Relaxed surfaces of Cs2Rh4SiAs3 (Amm2)

Miller indices refer to the conventional cell with roughly a = 5.7 Å, b = 5.7 Å, c = 14.8 Å. A slab's termination, or an adsorbate's site, needn't be the most stable one. Unless it was free, the lattice is the bulk crystal's, which may come from another functional.

A (001) slab (3 As, 2 Cs, 4 Rh and 1 Si atoms), relaxed in RPBE with the first 7 atoms held:
10
Lattice="5.7977 0 0 0 5.796 0 0 0 24.0503" pbc="T T F"
Cs 0 0 7.269
As 2.899 0 9.431
As 0 2.898 9.432
Rh 1.44 1.439 10.794
Rh 4.357 1.439 10.794
Rh 1.44 4.357 10.794
Rh 4.357 4.357 10.794
Si 0 0 12.04
As 2.899 2.898 12.113
Cs 0 2.898 14.295

A (001) slab with C added as an adsorbate (3 As, 1 C, 2 Cs, 4 Rh and 1 Si atoms), relaxed in RPBE with the first 7 atoms held:
11
Lattice="0 5.796 0 -5.7977 0 0 0 0 24.0503" pbc="T T F"
Cs 0 2.898 7.257
As -2.899 2.898 9.44
Si 0 0 9.512
Rh -4.357 1.439 10.757
Rh -1.44 1.439 10.757
Rh -4.357 4.357 10.757
Rh -1.44 4.357 10.757
C -2.899 0.193 11.492
As 0 2.909 12.167
As -2.899 4.68 12.889
Cs 0 0.165 14.34

A (001) slab with C added as an adsorbate (3 As, 1 C, 2 Cs, 4 Rh and 1 Si atoms), relaxed in RPBE with the first 7 atoms held:
11
Lattice="0 5.796 0 -5.7977 0 0 0 0 24.0503" pbc="T T F"
Cs 0 0 7.269
As -2.899 0 9.431
As 0 2.898 9.432
Rh -4.357 1.439 10.794
Rh -1.44 1.439 10.794
Rh -4.357 4.357 10.794
Rh -1.44 4.357 10.794
C -2.897 2.713 11.515
Si 0 5.79 12.098
As -2.901 4.044 12.904
Cs -0.005 2.731 14.372

A (001) slab (3 As, 2 Cs, 4 Rh and 1 Si atoms), relaxed in RPBE with the first 7 atoms held:
10
Lattice="0 5.796 0 -5.7977 0 0 0 0 24.0503" pbc="T T F"
Cs 0 2.898 7.257
As -2.899 2.898 9.44
Si 0 0 9.512
Rh -4.357 1.439 10.757
Rh -1.44 1.439 10.757
Rh -4.357 4.357 10.757
Rh -1.44 4.357 10.757
As -2.899 0 12.124
As 0 2.898 12.12
Cs 0 0.002 14.263

A (001) slab with CH3 added as an adsorbate (3 As, 1 C, 2 Cs, 3 H, 4 Rh and 1 Si atoms), relaxed in RPBE with the first 7 atoms held:
14
Lattice="0 5.796 0 -5.7977 0 0 0 0 24.0503" pbc="T T F"
Cs 0 0 7.269
As -2.899 0 9.431
As 0 2.898 9.432
Rh -4.357 1.439 10.794
Rh -1.44 1.439 10.794
Rh -4.357 4.357 10.794
Rh -1.44 4.357 10.794
Si -0.003 0 11.977
As -2.888 2.898 12.139
C -0.065 0 13.917
H -4.843 0 14.336
H -0.606 0.887 14.282
H -0.606 4.909 14.282
Cs -4.022 2.898 15.555

A (001) slab with CH3 added as an adsorbate (3 As, 1 C, 2 Cs, 3 H, 4 Rh and 1 Si atoms), relaxed in RPBE with the first 7 atoms held:
14
Lattice="0 5.796 0 -5.7977 0 0 0 0 24.0503" pbc="T T F"
Cs 0 2.898 7.257
As -2.899 2.898 9.44
Si 0 0 9.512
Rh -4.357 1.439 10.757
Rh -1.44 1.439 10.757
Rh -4.357 4.357 10.757
Rh -1.44 4.357 10.757
As 0 2.923 12.09
As -2.899 5.735 12.179
H -3.787 3.908 14.126
H -2.011 3.908 14.126
C -2.899 4.553 14.176
Cs 0 0.339 14.349
H -2.899 5.162 15.099
